Relaxed structures from a DFT study of the etch step (*O)2Si(OH)2 + HF(g) + HF(g) → (*O)SiF(OH)2 + *OH + HF(g) (HF breaking the Si-O back bond, with a second HF as the proton's relay) on amorphous SiO2 with 4.1 OH per nm²

They can include metastable forms and reference structures, such as a clean host or a free molecule. Learned potentials proposed many of the starting structures, and made any amorphous part.

A slab (FH13O60Si29), relaxed in r2SCAN+rVV10 with the first 34 atoms held:
103
Lattice="12.0481 0 0 -0.1842 12.0409 0 0 0 27.5" pbc="T T F"
H 6.495 8.504 6
H 1.397 2.37 6.221
H 5.891 4.253 6.189
H 11.44 11.547 6.235
O 0.269 11.591 6.618
O 0.771 2.226 6.933
O 8.161 3.645 7.092
H 10.633 4.226 7.212
Si 6.606 3.958 7.436
Si 6.571 8.685 7.449
Si 0.771 0.764 7.654
O 7.192 10.182 7.743
H 2.94 4.14 7.884
Si 9.444 3.98 8.027
O 5.941 2.668 8.148
O 7.549 7.546 8.092
O 5.076 8.57 8.086
O 2.237 0.405 8.21
O 6.488 5.182 8.481
O 9.145 0.083 8.704
O 11.695 0.874 8.784
O 9.067 5.368 8.81
O 3.884 10.753 8.875
O 9.703 2.679 8.951
Si 7.654 6.183 8.968
Si 7.948 10.878 9
Si 3.326 0.06 9.347
Si 10.2 1.178 9.301
Si 4.285 9.267 9.312
O 8.806 9.659 9.647
O 2.968 8.441 9.835
O 6.863 11.426 10.101
O 5.329 9.28 10.562
O 2.308 11.819 10.685
Si 3.01 4.3 9.334
O 3.016 5.895 9.463
O 4.472 1.164 9.662
Si 5.365 2.515 9.67
O 4.377 3.742 9.99
O 1.796 3.62 10.172
O 7.305 6.438 10.525
Si 2.853 7.023 10.577
O 6.522 2.632 10.821
O 10.326 1.071 10.902
Si 9.208 9.453 11.207
O 1.408 6.794 11.281
O 11.704 3.25 11.543
O 10.708 9.95 11.477
O 4.137 7.033 11.581
Si 1.269 3.317 11.675
O 9.003 7.936 11.707
Si 7.11 11.458 11.716
O 9.038 3.148 11.823
Si 10.446 2.32 11.933
Si 4.952 8.413 11.913
Si 7.593 2.419 12.025
Si 7.644 7.091 11.959
Si 2.009 0.292 12.135
O 7.925 0.848 12.064
O 8.209 10.354 12.087
O 1.941 1.927 12.216
O 0.335 11.779 12.331
O 6.405 8.019 12.49
O 1.604 4.582 12.672
Si 1.138 6.147 12.747
O 3.946 9.264 12.841
Si 11.455 10.553 12.774
O 5.883 11.253 12.751
O 7.837 5.996 13.128
O 11.654 6.244 13.312
O 0.276 9.304 13.326
O 2.756 11.638 13.269
O 10.759 1.765 13.409
O 7.099 2.766 13.542
O 1.955 7.155 13.735
O 10.413 11.174 13.862
Si 3.369 10.293 13.953
H 5.659 4.348 14.142
Si 1.199 8.463 14.37
Si 5.977 11.238 14.41
Si 10.308 0.626 14.474
O 5.667 5.234 14.517
Si 7.111 5.942 14.588
O 9.676 7.615 14.619
Si 11.076 6.82 14.74
O 8.769 0.955 14.794
H 9.667 8.562 14.787
O 6.249 0.705 14.944
Si 7.399 1.826 14.887
O 2.294 9.509 14.891
O 7.195 10.326 14.947
O 4.563 10.682 14.94
H 7.05 9.371 14.952
F 6.813 7.411 15.125
O 0.145 7.804 15.421
H 11.261 4.748 15.612
O 8.044 5.185 15.667
H 9.005 5.352 15.724
O 10.719 5.537 15.689
O 11.211 0.756 15.811
H 7.586 3.661 16.142
O 7.348 2.713 16.209
H 10.781 1.049 16.616

A slab (FH13O60Si29), relaxed in r2SCAN+rVV10 with the first 34 atoms held:
103
Lattice="12.0481 0 0 -0.1842 12.0409 0 0 0 27.5" pbc="T T F"
H 6.495 8.504 6
H 1.397 2.37 6.221
H 5.891 4.253 6.189
H 11.44 11.547 6.236
O 0.269 11.59 6.618
O 0.771 2.226 6.933
O 8.161 3.645 7.092
H 10.634 4.226 7.212
Si 6.606 3.958 7.436
Si 6.571 8.685 7.449
Si 0.771 0.764 7.654
O 7.192 10.182 7.744
H 2.94 4.14 7.884
Si 9.444 3.98 8.027
O 5.941 2.668 8.148
O 7.549 7.546 8.092
O 5.076 8.57 8.086
O 2.237 0.405 8.21
O 6.488 5.182 8.481
O 9.145 0.083 8.704
O 11.695 0.874 8.784
O 9.067 5.368 8.81
O 3.884 10.753 8.875
O 9.703 2.679 8.951
Si 7.654 6.183 8.968
Si 7.948 10.878 9
Si 3.326 0.06 9.346
Si 10.2 1.178 9.301
Si 4.285 9.267 9.312
O 8.806 9.659 9.647
O 2.968 8.441 9.835
O 6.863 11.426 10.101
O 5.329 9.28 10.562
O 2.308 11.819 10.685
Si 3.01 4.298 9.331
O 3.009 5.894 9.463
O 4.472 1.165 9.661
Si 5.365 2.518 9.671
O 4.38 3.748 9.988
O 1.8 3.604 10.159
O 7.306 6.462 10.519
Si 2.847 7.022 10.576
O 6.524 2.643 10.818
O 10.334 1.086 10.902
Si 9.197 9.469 11.215
O 1.409 6.788 11.292
O 11.713 3.277 11.535
O 10.701 9.924 11.507
O 4.131 7.036 11.58
Si 1.279 3.315 11.669
Si 7.102 11.475 11.716
O 9.041 3.164 11.807
O 8.976 7.954 11.778
Si 10.454 2.345 11.926
Si 4.931 8.424 11.914
Si 7.597 2.435 12.023
Si 7.598 7.091 11.964
Si 2.001 0.284 12.136
O 7.922 0.862 12.057
O 8.199 10.369 12.087
O 1.928 1.917 12.211
O 0.335 11.754 12.331
O 6.38 8.028 12.502
O 1.667 4.57 12.656
O 5.876 11.259 12.745
Si 1.184 6.127 12.764
O 3.927 9.278 12.834
Si 11.446 10.545 12.806
O 7.814 5.996 13.123
O 2.754 11.649 13.276
O 10.774 1.797 13.399
O 11.716 6.174 13.363
O 0.27 9.294 13.355
O 7.11 2.787 13.538
H 9.587 7.792 13.543
O 1.993 7.165 13.729
O 10.4 11.197 13.865
Si 3.37 10.307 13.958
H 5.656 4.345 14.212
Si 1.219 8.457 14.38
Si 5.984 11.254 14.407
Si 10.323 0.663 14.462
O 9.755 7.596 14.477
O 5.675 5.243 14.558
Si 7.126 5.937 14.608
O 8.78 0.981 14.778
Si 11.122 6.799 14.764
O 6.246 0.727 14.923
Si 7.406 1.839 14.882
H 7.192 9.429 14.925
O 2.302 9.519 14.9
O 4.573 10.687 14.937
O 7.225 10.392 14.952
F 6.86 7.414 15.13
O 0.201 7.771 15.446
O 8.076 5.17 15.659
O 11.265 0.891 15.76
H 9.03 5.359 15.756
O 10.706 5.632 15.821
O 7.311 2.719 16.207
H 7.604 3.651 16.159
H 11.371 5.106 16.269
H 11.216 0.26 16.479

A slab (FH13O60Si29), relaxed in r2SCAN+rVV10 with the first 34 atoms held:
103
Lattice="12.0481 0 0 -0.1842 12.0409 0 0 0 27.5" pbc="T T F"
H 6.495 8.504 6
H 1.397 2.37 6.221
H 5.891 4.253 6.189
H 11.44 11.547 6.235
O 0.269 11.591 6.618
O 0.771 2.226 6.933
O 8.161 3.645 7.092
H 10.633 4.226 7.212
Si 6.606 3.958 7.436
Si 6.571 8.685 7.449
Si 0.771 0.764 7.654
O 7.192 10.182 7.743
H 2.94 4.14 7.884
Si 9.444 3.98 8.027
O 5.941 2.668 8.148
O 7.549 7.546 8.092
O 5.076 8.57 8.086
O 2.237 0.405 8.21
O 6.488 5.182 8.481
O 9.145 0.083 8.704
O 11.695 0.874 8.784
O 9.067 5.368 8.81
O 3.884 10.753 8.875
O 9.703 2.679 8.951
Si 7.654 6.183 8.968
Si 7.948 10.878 9
Si 3.326 0.06 9.347
Si 10.2 1.178 9.301
Si 4.285 9.267 9.312
O 8.806 9.659 9.647
O 2.968 8.441 9.835
O 6.863 11.426 10.101
O 5.329 9.28 10.562
O 2.308 11.819 10.685
Si 3.022 4.305 9.332
O 3.011 5.898 9.482
O 4.47 1.166 9.662
Si 5.364 2.517 9.666
O 4.394 3.755 9.986
O 1.823 3.596 10.161
O 7.253 6.53 10.47
Si 2.834 7.031 10.59
O 6.527 2.616 10.81
O 10.346 1.082 10.9
Si 9.161 9.442 11.228
O 1.382 6.799 11.284
O 11.725 3.28 11.497
O 10.642 9.971 11.527
O 4.107 7.053 11.608
O 9.056 3.184 11.73
Si 1.287 3.321 11.665
Si 7.1 11.512 11.707
O 8.964 7.935 11.761
Si 10.46 2.369 11.887
Si 7.621 7.029 11.949
Si 4.972 8.404 11.929
Si 7.628 2.456 11.987
Si 1.985 0.285 12.132
O 7.973 0.875 12.056
O 8.131 10.341 12.112
O 1.929 1.921 12.22
O 0.302 11.792 12.328
O 6.397 7.945 12.542
O 1.632 4.588 12.652
O 5.863 11.395 12.749
O 7.869 5.717 12.838
Si 1.118 6.139 12.752
Si 11.407 10.586 12.808
O 4.024 9.291 12.89
O 11.645 6.19 13.348
O 2.721 11.616 13.267
O 10.737 1.857 13.383
O 0.236 9.357 13.377
O 7.177 2.813 13.511
H 7.428 5.691 13.692
O 1.92 7.178 13.724
O 10.349 11.252 13.867
Si 3.367 10.299 13.975
H 7.819 10.189 14.19
Si 1.147 8.466 14.385
Si 5.949 11.355 14.399
Si 10.354 0.724 14.467
Si 7.448 1.923 14.849
O 8.827 1.075 14.885
Si 11.18 6.559 14.882
O 9.636 7.07 14.947
O 2.296 9.485 14.893
O 7.161 10.377 14.874
O 6.283 0.811 15
O 4.545 10.8 14.954
F 7.089 6.639 15.218
O 0.097 7.781 15.418
O 11.352 0.795 15.735
O 11.352 5.231 15.792
Si 8.439 6.897 16.03
H 11.547 1.657 16.108
O 7.398 2.996 16.086
H 10.662 5.118 16.46
H 7.942 9.002 16.534
H 8.236 4.768 16.669
H 7.069 2.645 16.917
O 8.709 5.573 16.934
O 8.252 8.191 16.957
